Relaxed structures: SrY2F8

A uniaxial stress strained SrY2F8 along [001]. Positive strain is tensile. Indices refer to the conventional cell of the ordered crystal (C2/m). The atoms and the rest of the lattice relaxed, so that the only stress is the imposed one.

SrY2F8 (C2/m), relaxed in rev-vdW-DF2 (CP2K):
{"group": "C2/m", "cell": {"a": 6.925, "b": 10.313, "c": 4.217, "beta": 101.56}, "sites": [["F", "4g", 0, 0.2487, 0], ["F", "4i", 0.1191, 0.5, 0.7924], ["F", "8j", 0.1877, 0.1351, 0.5684], ["Sr", "2a", 0, 0, 0], ["Y", "4h", 0, 0.3227, 0.5]]}

SrY2F8 (C2/m), -0.5% uniaxial strain along [001], relaxed in r2SCAN (our DFT code):
{"group": "C2/m", "cell": {"a": 6.895, "b": 10.252, "c": 4.183, "beta": 101.78}, "sites": [["F", "4g", 0, 0.247, 0], ["F", "4i", 0.1207, 0.5, 0.7944], ["F", "8j", 0.1887, 0.1355, 0.5721], ["Sr", "2a", 0, 0, 0], ["Y", "4h", 0, 0.3222, 0.5]]}

SrY2F8 (C2/m), -0.5% uniaxial strain along [001], relaxed in PBEsol (our DFT code):
{"group": "C2/m", "cell": {"a": 6.866, "b": 10.195, "c": 4.173, "beta": 101.73}, "sites": [["F", "4g", 0, 0.2469, 0], ["F", "4i", 0.1209, 0.5, 0.7935], ["F", "8j", 0.1885, 0.1356, 0.572], ["Sr", "2a", 0, 0, 0], ["Y", "4h", 0, 0.322, 0.5]]}

SrY2F8 (C2/m), -0.5% uniaxial strain along [001], relaxed in rev-vdW-DF2 (CP2K):
{"group": "C2/m", "cell": {"a": 6.929, "b": 10.327, "c": 4.197, "beta": 101.53}, "sites": [["F", "4g", 0, 0.2485, 0], ["F", "4i", 0.1194, 0.5, 0.7934], ["F", "8j", 0.1876, 0.1352, 0.5684], ["Sr", "2a", 0, 0, 0], ["Y", "4h", 0, 0.323, 0.5]]}

SrY2F8 (C2/m), -1% uniaxial strain along [001], relaxed in r2SCAN (our DFT code):
{"group": "C2/m", "cell": {"a": 6.9, "b": 10.266, "c": 4.162, "beta": 101.75}, "sites": [["F", "4g", 0, 0.2468, 0], ["F", "4i", 0.1209, 0.5, 0.7953], ["F", "8j", 0.1886, 0.1355, 0.5721], ["Sr", "2a", 0, 0, 0], ["Y", "4h", 0, 0.3225, 0.5]]}

SrY2F8 (C2/m), -1% uniaxial strain along [001], relaxed in PBEsol (our DFT code):
{"group": "C2/m", "cell": {"a": 6.871, "b": 10.209, "c": 4.152, "beta": 101.69}, "sites": [["F", "4g", 0, 0.2467, 0], ["F", "4i", 0.1211, 0.5, 0.7943], ["F", "8j", 0.1885, 0.1356, 0.572], ["Sr", "2a", 0, 0, 0], ["Y", "4h", 0, 0.3223, 0.5]]}

SrY2F8 (C2/m), -1% uniaxial strain along [001], relaxed in rev-vdW-DF2 (CP2K):
{"group": "C2/m", "cell": {"a": 6.933, "b": 10.341, "c": 4.176, "beta": 101.52}, "sites": [["F", "4g", 0, 0.2484, 0], ["F", "4i", 0.1199, 0.5, 0.795], ["F", "8j", 0.1876, 0.1352, 0.5684], ["Sr", "2a", 0, 0, 0], ["Y", "4h", 0, 0.3233, 0.5]]}

SrY2F8 (C2/m), -1.5% uniaxial strain along [001], relaxed in r2SCAN (our DFT code):
{"group": "C2/m", "cell": {"a": 6.904, "b": 10.281, "c": 4.141, "beta": 101.71}, "sites": [["F", "4g", 0, 0.2466, 0], ["F", "4i", 0.1211, 0.5, 0.7962], ["F", "8j", 0.1886, 0.1356, 0.5721], ["Sr", "2a", 0, 0, 0], ["Y", "4h", 0, 0.3227, 0.5]]}

SrY2F8 (C2/m), -1.5% uniaxial strain along [001], relaxed in PBEsol (our DFT code):
{"group": "C2/m", "cell": {"a": 6.875, "b": 10.224, "c": 4.131, "beta": 101.65}, "sites": [["F", "4g", 0, 0.2465, 0], ["F", "4i", 0.1213, 0.5, 0.7952], ["F", "8j", 0.1884, 0.1357, 0.5719], ["Sr", "2a", 0, 0, 0], ["Y", "4h", 0, 0.3225, 0.5]]}

SrY2F8 (C2/m), -1.5% uniaxial strain along [001], relaxed in rev-vdW-DF2 (CP2K):
{"group": "C2/m", "cell": {"a": 6.937, "b": 10.354, "c": 4.155, "beta": 101.52}, "sites": [["F", "4g", 0, 0.2482, 0], ["F", "4i", 0.1204, 0.5, 0.7967], ["F", "8j", 0.1876, 0.1353, 0.5683], ["Sr", "2a", 0, 0, 0], ["Y", "4h", 0, 0.3236, 0.5]]}

SrY2F8 (C2/m), -1.5% uniaxial strain along [001], other dimensions held, relaxed in r2SCAN (our DFT code):
{"group": "C2/m", "cell": {"a": 6.887, "b": 10.238, "c": 4.141, "beta": 101.65}, "sites": [["F", "4g", 0, 0.2465, 0], ["F", "4i", 0.1212, 0.5, 0.797], ["F", "8j", 0.1886, 0.1352, 0.5729], ["Sr", "2a", 0, 0, 0], ["Y", "4h", 0, 0.3227, 0.5]]}

SrY2F8 (C2/m), -1.5% uniaxial strain along [001], other dimensions held, relaxed in PBEsol (our DFT code):
{"group": "C2/m", "cell": {"a": 6.858, "b": 10.181, "c": 4.131, "beta": 101.6}, "sites": [["F", "4g", 0, 0.2464, 0], ["F", "4i", 0.1214, 0.5, 0.7961], ["F", "8j", 0.1885, 0.1353, 0.5728], ["Sr", "2a", 0, 0, 0], ["Y", "4h", 0, 0.3225, 0.5]]}

SrY2F8 (C2/m), -1.5% uniaxial strain along [001], other dimensions held, relaxed in rev-vdW-DF2 (CP2K):
{"group": "C2/m", "cell": {"a": 6.921, "b": 10.314, "c": 4.155, "beta": 101.37}, "sites": [["F", "4g", 0, 0.2482, 0], ["F", "4i", 0.1204, 0.5, 0.7976], ["F", "8j", 0.1875, 0.1349, 0.5691], ["Sr", "2a", 0, 0, 0], ["Y", "4h", 0, 0.3236, 0.5]]}
